Relaxed surfaces of SrInSnH (P3m1)

Miller indices refer to the conventional cell with roughly a = 4.7 Å, c = 5.2 Å. A slab's termination, or an adsorbate's site, needn't be the most stable one. Unless it was free, the lattice is the bulk crystal's, which may come from another functional.

A (01-11) slab (5 H, 5 In, 5 Sn and 5 Sr atoms), relaxed in r2SCAN+rVV10 with the first 6 atoms held:
20
Lattice="4.6527 0 0 -2.3263 6.5666 0 0 0 29.3007" pbc="T T F"
H 0 3.53 12.056
In 0 0.947 14.063
Sr 0 4.944 14.359
Sn 2.326 2.407 14.629
H 2.326 6.002 15.238
In 2.326 3.419 17.245
In 2.326 2.743 7.446
Sn 0 4.277 8.007
Sr 0 0.354 8.198
H 2.326 1.377 8.978
In 0 4.999 10.79
Sr 2.326 2.505 11.188
Sn 2.326 6.441 11.494
Sr 0 0.807 17.461
Sn 0 4.834 18.006
H 2.326 1.808 18.347
Sr 2.326 2.851 20.608
Sn 0 0.318 20.904
In 0 5.407 20.908
H 0 3.657 21.58

A (11-20) slab (7 H, 7 In, 7 Sn and 7 Sr atoms), relaxed in r2SCAN+rVV10:
28
Lattice="5.1851 0 0 0 8.0586 0 0 0 29.358" pbc="T T F"
H 1.209 6.28 6.589
Sn 2.639 2.439 7.323
In 2.035 5.085 7.697
Sr 0.038 0.181 7.83
Sn 2.894 6.66 9.878
In 2.342 1.412 9.961
H 0.313 1.289 10.073
Sr 4.999 3.837 10.134
In 2.211 5.343 12.296
H 0.283 5.354 12.271
Sr 5.13 8.014 12.287
Sn 2.917 2.627 12.419
In 2.122 1.221 14.679
H 0.221 1.252 14.679
Sr 0.006 3.98 14.679
Sn 2.998 6.635 14.679
Sn 2.917 2.627 16.939
In 2.211 5.343 17.062
H 0.283 5.354 17.087
Sr 5.13 8.014 17.071
Sr 4.999 3.837 19.224
H 0.313 1.289 19.285
In 2.342 1.412 19.397
Sn 2.894 6.66 19.48
Sr 0.038 0.181 21.528
In 2.035 5.085 21.661
Sn 2.639 2.439 22.035
H 1.209 6.28 22.769

A (11-22) slab (14 H, 14 In, 14 Sn and 14 Sr atoms), relaxed in r2SCAN+rVV10 with the first 22 atoms held:
56
Lattice="8.0586 0 0 0 13.933 0 0 0 27.5202" pbc="T T F"
Sr 4.029 4.662 11.418
Sr 4.029 11.628 11.418
H 1.343 4.441 11.616
H 1.343 11.408 11.616
Sn 2.686 0.863 11.701
Sn 2.686 7.83 11.701
In 1.343 3.017 12.894
In 1.343 9.983 12.894
Sr 0 6.215 13.15
Sr 0 13.182 13.15
H 5.372 5.995 13.348
H 5.372 12.961 13.348
Sn 6.716 2.417 13.433
Sn 6.716 9.383 13.433
In 5.372 4.57 14.626
In 5.372 11.537 14.626
Sr 4.029 0.802 14.881
Sr 4.029 7.769 14.881
H 1.343 0.582 15.079
H 1.343 7.548 15.079
Sn 2.686 3.971 15.164
Sn 2.686 10.937 15.164
In 5.585 11.612 7.794
Sn 3.915 5.202 7.974
Sn 2.762 11.849 8.124
Sr 3.924 8.668 8.2
Sr 3.976 1.574 8.302
H 1.468 8.274 8.306
H 1.48 1.696 8.385
In 1.472 6.587 9.248
In 1.272 13.894 9.296
Sr 0.132 10.041 9.642
Sn 6.498 6.162 9.65
Sr 8.03 3.152 9.84
H 5.432 9.832 9.841
Sn 6.67 13.302 9.823
H 5.423 2.828 9.952
In 5.459 8.322 11.167
In 5.393 1.384 11.252
Sr 7.981 2.504 16.367
In 1.338 6.115 16.438
In 1.434 13.161 16.515
Sr 7.994 9.19 16.563
H 5.366 8.983 16.67
H 5.424 2.098 16.977
Sn 6.781 12.409 16.976
Sn 6.669 5.478 17.05
Sr 4.096 10.615 18.101
Sr 3.769 3.695 18.187
In 5.409 7.683 18.217
In 5.674 0.714 18.336
H 1.21 2.874 18.492
H 1.99 8.846 18.52
Sn 2.629 7.154 18.808
Sn 2.985 13.656 19.049
In 0.557 1.193 19.286

A (10-11) slab (5 H, 5 In, 5 Sn and 5 Sr atoms), relaxed in r2SCAN+rVV10 with the first 9 atoms held:
20
Lattice="4.6527 0 0 2.3263 6.5666 0 0 0 30.8557" pbc="T T F"
In 2.326 5.014 12.056
Sr 2.326 1.621 12.821
Sn 4.653 4.827 13.611
H 4.653 1.031 14.063
In 4.653 2.542 15.238
Sr 2.326 5.715 16.003
Sn 2.326 2.354 16.793
H 4.653 5.125 17.245
In 2.326 0.07 18.419
H 4.653 5.631 8.06
In 2.326 0.772 8.822
Sr 4.653 3.968 9.804
Sn 4.653 0.763 10.447
H 2.326 3.51 10.824
Sr 4.653 3.226 19.258
Sn 2.326 6.361 19.963
H 2.326 2.701 20.327
In 2.326 4.126 21.742
Sr 2.326 0.727 22.189
Sn 4.653 3.257 23.154

A (11-20) slab (10 H, 10 In, 10 Sn and 10 Sr atoms), relaxed in r2SCAN+rVV10 with the first 8 atoms held:
40
Lattice="5.1851 0 0 0 8.0586 0 0 0 36.337" pbc="T T F"
Sr 5.184 0 17.005
Sn 3.015 2.686 17.005
H 0.295 5.372 17.005
In 2.209 5.372 17.005
H 0.295 1.343 19.332
In 2.209 1.343 19.332
Sr 5.184 4.029 19.332
Sn 3.015 6.716 19.332
H 1.242 6.334 6.576
Sn 2.684 2.5 7.337
In 2.074 5.15 7.689
Sr 0.083 0.242 7.83
Sn 2.94 6.721 9.868
In 2.38 1.468 9.971
H 0.352 1.349 10.079
Sr 5.041 3.896 10.135
Sr 0.005 0.022 12.3
H 0.324 5.411 12.259
In 2.253 5.402 12.276
Sn 2.954 2.684 12.428
H 0.282 1.319 14.692
In 2.193 1.303 14.72
Sr 0.032 4.033 14.669
Sn 3.025 6.695 14.655
H 0.282 5.348 21.645
In 2.193 5.333 21.617
Sr 0.032 0.004 21.668
Sn 3.025 2.666 21.682
Sn 2.954 6.714 23.909
Sr 0.005 4.052 24.037
H 0.324 1.382 24.078
In 2.253 1.373 24.061
Sr 5.041 7.925 26.202
H 0.352 5.378 26.258
In 2.38 5.498 26.366
Sn 2.94 2.692 26.469
Sr 0.083 4.272 28.507
In 2.074 1.121 28.648
Sn 2.684 6.53 29
H 1.242 2.305 29.761

A (11-20) slab (3 H, 3 In, 3 Sn and 3 Sr atoms), relaxed in RPBE with the first 8 atoms held:
12
Lattice="5.3994 0 0 0 8.2416 0 0 0 20.1583" pbc="T T F"
Sn 2.881 2.214 6.056
H 0.625 5.624 6.53
In 2.483 5.032 6.57
Sr 0.085 8.169 6.716
H 0.33 1.374 8.829
In 2.29 1.374 8.829
Sr 5.391 4.121 8.829
Sn 3.136 6.868 8.829
Sr 0.092 8.162 10.941
In 2.487 5.019 11.084
H 0.626 5.608 11.11
Sn 2.891 2.204 11.602

A (11-22) slab (7 H, 7 In, 7 Sn and 7 Sr atoms), relaxed in r2SCAN+rVV10 with the first 12 atoms held:
28
Lattice="6.9665 0 0 0 8.0586 0 0 0 26.3269" pbc="T T F"
In 5.503 5.372 11.163
Sr 2.305 4.029 11.418
H 2.525 1.343 11.616
Sn 6.103 2.686 11.701
In 3.95 1.343 12.894
Sr 0.751 0 13.15
H 0.972 5.372 13.348
Sn 4.55 6.716 13.433
In 2.396 5.372 14.626
Sr 6.164 4.029 14.881
H 6.385 1.343 15.079
Sn 2.996 2.686 15.164
In 2.418 5.6 7.807
Sn 2.156 2.81 8.169
Sr 5.477 3.935 8.208
H 5.493 1.447 8.304
In 0.135 1.246 9.304
Sr 3.808 0.121 9.675
H 4.077 5.389 9.796
Sn 0.672 6.626 9.876
In 0.827 1.414 16.439
Sr 4.717 8.004 16.567
H 4.931 5.33 16.708
Sn 1.456 6.769 17.003
Sr 3.192 4.11 18.05
In 6.255 5.386 18.22
H 4.915 2.088 18.308
Sn 6.621 2.563 18.853

A (31-41) slab (10 H, 10 In, 10 Sn and 10 Sr atoms), relaxed in r2SCAN+rVV10 with the first 14 atoms held:
40
Lattice="6.9665 0 0 3.0573 12.7724 0 0 0 26.223" pbc="T T F"
H 3.277 11.265 11.667
Sn 2.996 7.636 11.875
Sr 2.305 3.657 11.968
In 4.702 12.478 12.07
H 4.079 1.778 12.759
Sn 6.855 10.922 12.968
Sr 6.164 6.944 13.061
In 5.503 2.991 13.162
H 7.938 5.065 13.851
Sn 0.69 1.435 14.06
Sr 3.057 10.23 14.153
In 2.396 6.277 14.255
H 4.831 8.351 14.944
Sn 4.55 4.721 15.153
Sn 8.58 9.744 8.07
In 6.847 11.783 8.325
H 5.737 1.009 8.702
In 7 2.288 9.104
Sr 7.666 6.577 9.083
H 2.548 5.023 9.438
In 4.089 6.152 9.484
Sn 2.495 1.12 9.656
Sr 4.57 9.64 9.927
H 6.44 8.032 10.704
Sn 6.007 4.337 10.752
In 7.915 9.381 10.883
Sr 5.414 0.304 11.13
Sr 3.854 0.693 15.099
In 6.351 9.622 15.448
H 8.99 11.466 15.965
Sr 7.669 4.107 16.122
In 7.01 0.205 16.612
Sn 8.164 7.591 16.554
Sr 4.656 7.202 17.216
In 3.914 3.426 17.692
Sn 5.323 11.348 17.677
H 2.131 3.677 17.976
Sr 8.589 10.439 18.128
Sn 4.617 0.759 18.562
H 4.591 4.859 18.622

A (10-11) slab (10 H, 10 In, 10 Sn and 10 Sr atoms), relaxed in r2SCAN+rVV10 with the first 20 atoms held:
40
Lattice="4.6527 0 0 0 13.1332 0 0 0 31.308" pbc="T T F"
In 2.326 5.014 12.056
In 0 11.581 12.056
Sr 2.326 1.621 12.821
Sr 0 8.188 12.821
Sn 0 4.827 13.611
Sn 2.326 11.393 13.611
H 0 1.031 14.063
H 2.326 7.598 14.063
In 0 2.542 15.238
In 2.326 9.109 15.238
Sr 2.326 5.715 16.003
Sr 0 12.282 16.003
Sn 2.326 2.354 16.793
Sn 0 8.921 16.793
H 0 5.125 17.245
H 2.326 11.692 17.245
In 2.326 0.07 18.419
In 0 6.636 18.419
Sr 0 3.243 19.184
Sr 2.326 9.81 19.184
H 2.326 12.412 8.069
In 2.326 0.957 8.859
In 0 8.264 8.983
Sr 2.326 10.651 9.704
Sr 0 4.075 9.841
Sn 2.326 6.983 10.05
Sn 0 0.819 10.487
H 0 10.021 10.841
H 2.326 3.448 10.917
Sn 2.326 6.418 19.942
Sn 0 12.913 19.997
H 2.326 2.706 20.307
H 0 9.184 20.337
In 0 10.601 21.647
In 2.326 4.216 21.676
Sr 2.326 0.951 22.157
Sr 0 7.256 22.231
H 2.326 8.397 23.142
Sn 0 3.587 23.29
Sn 2.326 10.244 23.338

A (10-11) slab (10 H, 10 In, 10 Sn and 10 Sr atoms), relaxed in r2SCAN+rVV10 with the first 20 atoms held:
40
Lattice="4.6527 0 0 0 13.1332 0 0 0 31.308" pbc="T T F"
In 2.326 5.014 12.056
In 0 11.581 12.056
Sr 2.326 1.621 12.821
Sr 0 8.188 12.821
Sn 0 4.827 13.611
Sn 2.326 11.393 13.611
H 0 1.031 14.063
H 2.326 7.598 14.063
In 0 2.542 15.238
In 2.326 9.109 15.238
Sr 2.326 5.715 16.003
Sr 0 12.282 16.003
Sn 2.326 2.354 16.793
Sn 0 8.921 16.793
H 0 5.125 17.245
H 2.326 11.692 17.245
In 2.326 0.07 18.419
In 0 6.636 18.419
Sr 0 3.243 19.184
Sr 2.326 9.81 19.184
H 2.326 12.566 8.101
In 2.326 1.154 8.825
In 0 8.311 9.049
Sr 2.326 10.78 9.69
Sr 0 4.013 9.789
Sn 2.326 7.007 10.058
Sn 0 0.794 10.492
H 0 10.029 10.826
H 2.326 3.453 10.922
Sn 2.326 6.414 19.928
Sn 0 12.91 19.993
H 2.326 2.712 20.299
H 0 9.189 20.352
In 2.326 4.217 21.686
In 0 10.609 21.664
Sr 2.326 0.952 22.148
Sr 0 7.259 22.19
H 2.326 8.384 23.115
Sn 0 3.506 23.195
Sn 2.326 10.226 23.349

A (12-33) slab (10 H, 10 In, 10 Sn and 10 Sr atoms), relaxed in r2SCAN+rVV10 with the first 16 atoms held:
40
Lattice="6.9665 0 0 1.5537 12.2113 0 0 0 25.9582" pbc="T T F"
Sn 1.492 11.333 11.128
Sr 3.107 0.491 11.217
In 6.305 1.857 11.28
H 4.881 10.015 11.402
Sn 1.492 3.356 12.271
Sr 4.66 4.725 12.36
In 0.892 6.091 12.422
H 4.881 2.038 12.545
Sn 3.046 7.59 13.413
Sr 6.214 8.959 13.503
In 2.446 10.325 13.565
H 6.435 6.272 13.688
Sr 6.214 0.982 14.645
Sn 4.6 11.824 14.556
In 2.446 2.348 14.708
H 7.988 10.506 14.83
Sn 5.038 10.49 7.451
In 3.636 1.08 7.967
Sr 0.152 0.103 8.105
H 3.352 10.355 8.203
In 4.626 5.822 8.555
Sn 5.505 3.027 8.697
H 1.99 1.589 8.871
Sr 1.792 4.258 9.121
Sn 6.905 7.044 9.866
In 6.317 9.801 10.06
Sr 3.157 8.326 10.174
H 3.49 5.7 10.292
Sn 4.534 3.831 15.81
Sr 0.78 5.309 15.767
H 0.985 2.546 16.007
In 3.974 6.608 16.007
Sr 2.179 9.493 16.854
H 2.39 6.944 16.961
Sn 6.167 7.998 16.968
In 5.468 10.654 17.154
Sr 2.288 1.328 17.816
Sn 5.792 0.367 17.967
H 3.795 11.04 18.047
In 6.248 3.134 18.056

A (12-33) slab (10 H, 10 In, 10 Sn and 10 Sr atoms), relaxed in r2SCAN+rVV10 with the first 16 atoms held:
40
Lattice="6.9665 0 0 1.5537 12.2113 0 0 0 25.9582" pbc="T T F"
Sn 1.492 11.333 11.128
Sr 3.107 0.491 11.217
In 6.305 1.857 11.28
H 4.881 10.015 11.402
Sn 1.492 3.356 12.271
Sr 4.66 4.725 12.36
In 0.892 6.091 12.422
H 4.881 2.038 12.545
Sn 3.046 7.59 13.413
Sr 6.214 8.959 13.503
In 2.446 10.325 13.565
H 6.435 6.272 13.688
Sr 6.214 0.982 14.645
Sn 4.6 11.824 14.556
In 2.446 2.348 14.708
H 7.988 10.506 14.83
Sn 5.034 10.487 7.45
In 3.632 1.086 7.953
Sr 0.176 0.106 8.106
H 3.362 10.35 8.238
In 4.641 5.824 8.559
Sn 5.509 3.024 8.693
H 2.013 1.563 8.938
Sr 1.808 4.253 9.118
Sn 6.916 7.047 9.869
In 6.32 9.807 10.053
Sr 3.163 8.333 10.172
H 3.5 5.7 10.29
Sn 4.527 3.833 15.822
Sr 0.79 5.296 15.768
H 0.988 2.543 16.016
In 3.974 6.603 16.009
Sn 6.176 8.005 16.94
Sr 2.225 9.514 16.86
H 2.396 6.945 16.965
In 5.519 10.679 17.146
Sr 2.342 1.327 17.825
Sn 5.926 0.286 18
In 6.273 3.082 18.008
H 3.868 11.041 18.059

A (12-32) slab (8 H, 8 In, 8 Sn and 8 Sr atoms), relaxed in r2SCAN+rVV10 with the first 12 atoms held:
32
Lattice="6.9665 0 0 0.7518 10.6258 0 0 0 25.5613" pbc="T T F"
Sr 3.859 8.368 11.008
H 5.633 6.35 11.296
In 4.752 0.742 11.639
Sn 0.69 9.571 11.669
Sr 1.553 1.927 12.321
H 4.079 10.535 12.609
Sn 5.351 3.13 12.982
In 3.198 4.926 12.953
Sr 6.966 6.111 13.634
H 1.774 4.093 13.922
Sn 3.798 7.314 14.295
In 1.644 9.111 14.266
H 2.057 9.633 7.023
In 3.671 9.339 7.83
Sn 4.458 6.615 8.081
In 1.538 3.134 8.463
Sr 6.884 0.269 8.648
Sn 3.628 1.177 8.969
Sr 5.504 4.014 9.833
H 0.396 2.313 10.037
Sn 2.221 5.455 10.073
In 6.858 7.226 10.062
Sr 5.28 10.228 15.013
H 7.135 8.15 15.145
In 6.269 2.394 15.796
Sn 1.408 0.577 16.061
Sr 3.09 3.852 16.177
H 4.562 1.781 16.3
Sn 6.695 4.973 16.734
In 4.814 7.043 17.086
Sr 1.474 7.798 17.225
H 3.211 6.052 17.595

A (21-33) slab (10 H, 10 In, 10 Sn and 10 Sr atoms), relaxed in r2SCAN+rVV10 with the first 13 atoms held:
40
Lattice="6.9665 0 0 -1.5537 12.2113 0 0 0 26.7038" pbc="T T F"
Sr 0.751 8.959 11.571
Sn 4.55 7.67 12.042
H 0.972 6.328 12.148
In 3.95 2.275 12.271
Sr 0.751 0.982 12.714
Sn 2.996 11.904 13.184
H -0.582 10.562 13.291
In 2.396 6.509 13.413
Sr 6.164 5.216 13.857
Sn 2.996 3.927 14.327
H 6.385 2.585 14.433
In 0.842 10.743 14.556
Sr 4.61 9.45 14.999
In 0.861 10.063 7.762
Sr 3.891 8.506 8.445
Sn 0.465 7.398 8.548
H 3.843 6.008 8.835
In 0.977 2.028 8.943
Sr 3.996 0.442 9.441
Sn -1.05 11.445 9.409
In 5.474 5.887 9.827
H 2.576 10.122 9.884
Sr 2.199 4.881 10.425
Sn 6.023 3.292 10.698
H 2.496 2.021 10.932
In 4.112 10.283 11.226
Sn 1.235 8.135 15.322
H 4.795 6.864 15.366
In 0.827 2.89 15.788
Sr 4.731 1.56 16.155
Sn 1.556 0.298 16.626
Sr 3.285 6.076 17.037
H 4.833 3.992 17.066
In -0.251 6.938 17.523
Sn 6.412 4.113 18.037
In 4.965 11.148 17.98
H 3.382 12.094 18.148
Sr 1.542 9.757 18.25
H 1.388 7.231 18.505
Sn 4.759 8.592 18.827

A (12-33) slab (10 H, 10 In, 10 Sn and 10 Sr atoms), relaxed in r2SCAN+rVV10 with the first 14 atoms held:
40
Lattice="6.9665 0 0 1.5537 12.2113 0 0 0 27.1009" pbc="T T F"
H 4.881 10.015 11.402
Sn 1.492 3.356 12.271
Sr 4.66 4.725 12.36
In 0.892 6.091 12.422
H 4.881 2.038 12.545
Sn 3.046 7.59 13.413
Sr 6.214 8.959 13.503
In 2.446 10.325 13.565
H 6.435 6.272 13.688
Sr 6.214 0.982 14.645
Sn 4.6 11.824 14.556
In 2.446 2.348 14.708
H 7.988 10.506 14.83
Sn 4.6 3.847 15.698
H 1.794 2.128 7.588
Sn 4.692 10.739 7.801
Sr 6.955 0.131 8.026
In 3.39 1.231 8.07
Sn 5.379 3.073 8.738
In 4.684 5.841 8.741
Sr 1.714 4.307 9.063
Sn 6.959 7.128 9.879
In 6.311 9.86 9.988
Sr 3.177 8.489 10.158
H 3.454 5.765 10.347
In 6.272 1.92 11.219
Sn 8.368 11.367 11.189
Sr 3.151 0.374 11.399
Sr 0.742 5.286 15.674
H 0.984 2.528 16.005
In 3.916 6.558 16.034
Sr 2.204 9.415 16.819
Sn 6.117 7.985 16.891
H 2.317 6.832 16.987
In 5.486 10.694 17.071
Sr 1.94 1.063 17.855
H 3.825 10.895 17.992
In 4.962 2.38 18.055
Sn 7.542 12.057 18.425
H 3.388 2.617 19.015

A (12-33) slab (10 H, 10 In, 10 Sn and 10 Sr atoms), relaxed in r2SCAN+rVV10 with the first 14 atoms held:
40
Lattice="6.9665 0 0 1.5537 12.2113 0 0 0 27.1009" pbc="T T F"
H 4.881 10.015 11.402
Sn 1.492 3.356 12.271
Sr 4.66 4.725 12.36
In 0.892 6.091 12.422
H 4.881 2.038 12.545
Sn 3.046 7.59 13.413
Sr 6.214 8.959 13.503
In 2.446 10.325 13.565
H 6.435 6.272 13.688
Sr 6.214 0.982 14.645
Sn 4.6 11.824 14.556
In 2.446 2.348 14.708
H 7.988 10.506 14.83
Sn 4.6 3.847 15.698
H 1.79 2.126 7.592
Sn 4.672 10.742 7.812
Sr 6.947 0.134 8.029
In 3.389 1.234 8.072
Sn 5.376 3.072 8.74
In 4.664 5.843 8.723
Sr 1.711 4.308 9.064
Sn 6.944 7.117 9.879
In 6.301 9.853 9.989
Sr 3.162 8.473 10.17
H 3.452 5.753 10.349
In 6.275 1.915 11.22
Sn 8.368 11.361 11.185
Sr 3.15 0.376 11.399
Sr 0.752 5.284 15.677
H 0.99 2.521 16.007
In 3.931 6.564 16.007
Sr 2.202 9.393 16.821
Sn 6.132 7.958 16.934
H 2.341 6.818 16.976
In 5.474 10.658 17.065
Sr 1.974 1.057 17.85
H 3.829 10.879 17.998
In 4.962 2.429 18.079
Sn 7.547 12.093 18.308
H 3.386 2.625 19.04

A (21-32) slab (16 H, 16 In, 16 Sn and 16 Sr atoms), relaxed in r2SCAN+rVV10 with the first 24 atoms held:
64
Lattice="10.6524 0 0 0.9834 13.8983 0 0 0 25.9051" pbc="T T F"
H 2.668 0.785 11.137
H 3.159 7.735 11.137
Sn 10.58 6.124 11.639
Sn 11.071 13.073 11.639
Sr 7.079 4.121 11.863
Sr 7.571 11.07 11.863
In 3.599 2.147 12.107
In 4.091 9.097 12.107
H 9.256 2.631 12.45
H 9.747 9.58 12.45
Sn 6.024 1.02 12.953
Sn 6.515 7.969 12.953
Sr 3.015 5.966 13.176
Sr 3.507 12.915 13.176
In 10.187 3.993 13.42
In 10.679 10.942 13.42
H 5.191 4.476 13.764
H 5.683 11.425 13.764
Sn 1.959 2.865 14.266
Sn 2.451 9.814 14.266
Sr 9.112 0.862 14.489
Sr 9.603 7.811 14.489
In 6.123 5.838 14.733
In 6.615 12.787 14.733
Sn 10.704 1.095 7.372
In 6.167 4.22 8.158
In 6.412 11.037 8.238
Sr 9.251 5.595 8.31
Sr 9.497 12.31 8.284
Sn 8.242 2.069 8.576
Sn 8.486 9.091 8.626
H 1.002 11.199 8.601
H 0.687 4.425 8.664
In 1.835 5.851 9.29
In 2.03 12.684 9.265
Sr 4.648 0.373 9.437
Sr 5.189 7.322 9.423
H 7.291 5.804 9.895
H 7.695 12.863 9.934
Sn 4.021 4.073 10.098
Sn 4.348 11.174 10.174
Sr 0.943 9.278 10.399
Sr 0.591 2.478 10.566
In 7.776 0.473 10.876
In 8.258 7.433 10.876
H 1.235 6.499 15.049
H 1.499 13.401 15.204
Sr 5.041 2.797 15.636
Sn 8.942 11.508 15.616
Sn 8.548 4.655 15.672
Sr 5.538 9.764 15.744
In 1.484 0.844 16.232
In 2.181 7.815 16.202
H 8.329 1.084 16.84
H 3.62 4.68 16.87
Sr 1.007 4.888 16.89
Sr 1.402 11.452 16.901
Sn 4.52 6.292 17.132
Sn 4.933 13.409 17.116
H 4.156 11.736 17.167
In 9.547 2.357 17.373
In 8.762 9.315 17.404
H 6.979 9.275 17.779
Sn 11.066 8.175 18.43

A (12-32) slab (16 H, 16 In, 16 Sn and 16 Sr atoms), relaxed in r2SCAN+rVV10 with the first 24 atoms held:
64
Lattice="10.6524 0 0 -0.9834 13.8983 0 0 0 25.9346" pbc="T T F"
Sr 8.128 3.691 11.008
Sr 7.637 10.64 11.008
H 6.24 1.779 11.296
H 5.749 8.728 11.296
In 0.584 2.262 11.639
In 0.092 9.211 11.639
Sn 9.104 6.936 11.669
Sn 8.613 13.885 11.669
Sr 1.54 5.536 12.321
Sr 1.048 12.485 12.321
H 10.305 3.624 12.609
H 9.813 10.573 12.609
Sn 3.008 1.832 12.982
In 4.648 4.107 12.953
Sn 2.516 8.781 12.982
In 4.156 11.056 12.953
Sr 6.096 0.432 13.634
Sr 5.604 7.381 13.634
H 3.716 5.469 13.922
H 3.225 12.418 13.922
Sn 7.072 3.677 14.295
In 8.712 5.952 14.266
Sn 6.581 10.626 14.295
In 8.221 12.901 14.266
H 8.764 12.177 6.965
Sn 6.701 8.563 7.548
In 8.617 10.538 7.773
H 2.048 7.09 8.465
Sr 10.031 7.244 8.526
Sr -0.814 13.777 8.606
In 2.294 12.617 8.733
Sn 0.641 3.387 8.906
H 9.787 4.421 8.927
In 2.566 5.426 9.092
Sn 0.512 10.399 9.065
Sr 3.72 8.977 9.685
Sr 4.179 1.693 9.93
In 7.309 0.578 10.017
H 1.259 13.838 10.062
Sn 5.052 5.106 10.242
In 6.734 7.411 10.152
Sn 4.644 12.192 10.324
Sr 10.101 2.177 14.673
Sr 9.614 9.4 15.027
H 8.117 0.337 15.08
H 7.821 7.382 15.228
In 2.659 0.814 15.656
Sn 0.445 5.61 15.736
In 2.109 7.904 15.794
Sr 3.678 4.032 16.124
Sr 3.073 11.222 16.251
H 1.729 2.545 16.431
H 1.18 9.453 16.367
Sn -0.427 12.875 16.38
In 7.15 2.323 16.921
Sn 4.535 7.203 16.951
In 6.345 9.346 16.967
Sr 6.67 12.678 17.246
Sn 4.895 0.579 17.313
Sr 7.532 5.965 17.277
H 5.152 10.792 17.53
In 0.329 3.494 17.609
H 7.166 3.766 18.105
Sn 9.747 1.062 18.155

A (10-12) slab (14 H, 14 In, 14 Sn and 14 Sr atoms), relaxed in r2SCAN+rVV10 with the first 26 atoms held:
56
Lattice="9.3053 0 0 0 9.5826 0 0 0 30.6616" pbc="T T F"
Sr 0 2.805 12.06
Sr 4.653 2.805 12.06
In 0 6.26 12.466
In 4.653 6.26 12.466
H 2.326 1.836 13.036
H 6.979 1.836 13.036
Sn 2.326 5.567 13.87
Sn 6.979 5.567 13.87
Sr 2.326 8.999 14.241
Sr 6.979 8.999 14.241
In 2.326 2.871 14.646
In 6.979 2.871 14.646
H 0 8.03 15.217
H 4.653 8.03 15.217
Sn 0 2.178 16.05
Sn 4.653 2.178 16.05
Sr 0 5.611 16.421
Sr 4.653 5.611 16.421
In 0 9.066 16.826
In 4.653 9.066 16.826
H 2.326 4.642 17.397
H 6.979 4.642 17.397
Sn 2.326 8.372 18.23
Sn 6.979 8.372 18.23
Sr 2.326 2.222 18.601
Sr 6.979 2.222 18.601
Sr -0.001 0.42 8.149
In 4.653 4.234 8.505
In 0 4.251 8.557
H 2 8.541 8.728
H 7.302 8.543 8.728
Sn 2.32 2.763 9.267
Sn 6.987 2.763 9.268
Sr 2.315 6.258 9.976
Sr 6.992 6.259 9.975
In 2.41 0.115 10.258
In 6.895 0.115 10.26
H 4.653 5.277 10.75
H 0 5.265 10.801
Sn 4.652 8.94 11.709
Sn 0.001 8.992 11.711
In 2.326 5.642 19.024
In 6.979 5.693 18.998
H 0.017 1.354 19.543
H 4.635 1.354 19.542
Sn 4.725 5.058 20.479
Sn 9.233 5.058 20.479
Sr 0.151 8.587 20.784
Sr 4.501 8.587 20.784
In 4.733 2.302 21.26
In 9.224 2.301 21.261
H 6.978 9.198 21.618
H 2.327 7.705 22.005
Sr 2.327 5.337 22.604
Sn 6.978 1.156 22.676
Sn 2.326 1.917 22.658

A (02-23) slab (16 H, 16 In, 16 Sn and 16 Sr atoms), relaxed in r2SCAN+rVV10 with the first 24 atoms held:
64
Lattice="9.3053 0 0 -2.3263 15.9267 0 0 0 25.8942" pbc="T T F"
In 0 15.008 11.372
In 4.653 15.008 11.372
H 0 4.27 11.513
H 4.653 4.27 11.513
Sn 0 0.626 11.635
Sn 4.653 0.626 11.635
Sr 2.326 12.55 12.175
Sr 6.979 12.55 12.175
In 2.326 8.574 12.684
In 6.979 8.574 12.684
H 0 13.762 12.825
H 4.653 13.762 12.825
Sn 0 10.118 12.947
Sn 4.653 10.118 12.947
Sr 0 6.116 13.487
Sr 4.653 6.116 13.487
In 0 2.14 13.996
In 4.653 2.14 13.996
H 2.326 7.328 14.137
H 6.979 7.328 14.137
Sn 2.326 3.684 14.259
Sn 6.979 3.684 14.259
Sr 0 15.608 14.799
Sr 4.653 15.608 14.799
Sn 2.184 4.031 7.956
In 7.057 11.642 8.332
Sr 9.181 0.271 8.485
H 2.255 10.477 8.518
Sr 2.586 15.91 8.526
H 6.983 1.445 8.647
H 2.028 2.247 8.685
In 2.295 12.303 8.709
Sn -0.142 13.631 8.825
Sn 4.832 13.412 8.939
Sr -0.11 9.461 9.665
Sr 4.798 9.541 9.652
In 4.447 5.346 9.84
In 0.16 5.39 9.862
Sn 6.954 6.854 10.097
H 7.05 10.849 10.225
Sn 2.336 7.181 10.26
Sr 6.966 3.164 10.844
Sr 2.307 3.05 11.152
In 4.651 11.647 15.42
H 0.065 0.906 15.477
H 4.618 0.87 15.511
In 0.022 11.616 15.455
Sn 2.328 13.2 15.526
Sn 7.005 13.178 15.61
Sr 2.338 9.091 16.026
Sr 6.959 9.056 16.085
H 0.002 10.181 16.643
H 4.664 10.204 16.619
In 6.961 5.35 16.696
In 2.28 5.142 16.787
Sn 4.569 6.739 16.992
Sn 0.03 6.77 16.99
Sr -0.173 2.804 17.297
Sr 4.721 2.867 17.288
In 2.157 15.333 17.509
H 6.952 3.833 17.84
H 2.272 3.521 17.883
In 6.013 14.439 17.867
Sn 6.862 0.606 18.638

A (02-23) slab (8 H, 8 In, 8 Sn and 8 Sr atoms), relaxed in r2SCAN+rVV10 with the first 12 atoms held:
32
Lattice="4.6527 0 0 -2.3263 15.9267 0 0 0 25.3543" pbc="T T F"
In 0 15.008 10.833
H 0 4.27 10.973
Sn 0 0.626 11.095
Sr 2.326 12.55 11.635
In 2.326 8.574 12.144
H 0 13.762 12.285
Sn 0 10.118 12.407
Sr 0 6.116 12.947
In 0 2.14 13.456
H 2.326 7.328 13.597
Sn 2.326 3.684 13.719
Sr 0 15.608 14.259
Sr 0 0.29 7.929
In 2.326 12.046 8.021
H 2.326 1.57 8.126
Sn 0 13.629 8.241
Sr 0 9.747 9.128
In 0 5.532 9.434
Sn 2.326 7.116 9.598
H 2.326 10.892 9.669
Sr 2.326 3.125 10.272
H 0 0.851 14.875
In 0 11.639 14.907
Sn 2.326 13.164 15.002
Sr 2.326 9.139 15.514
H 0 10.179 16.077
In 2.326 5.301 16.183
Sn 0 6.832 16.374
Sr 0 2.844 16.807
In 2.326 14.979 17.173
H 2.326 3.828 17.345
Sn 2.326 0.522 17.714
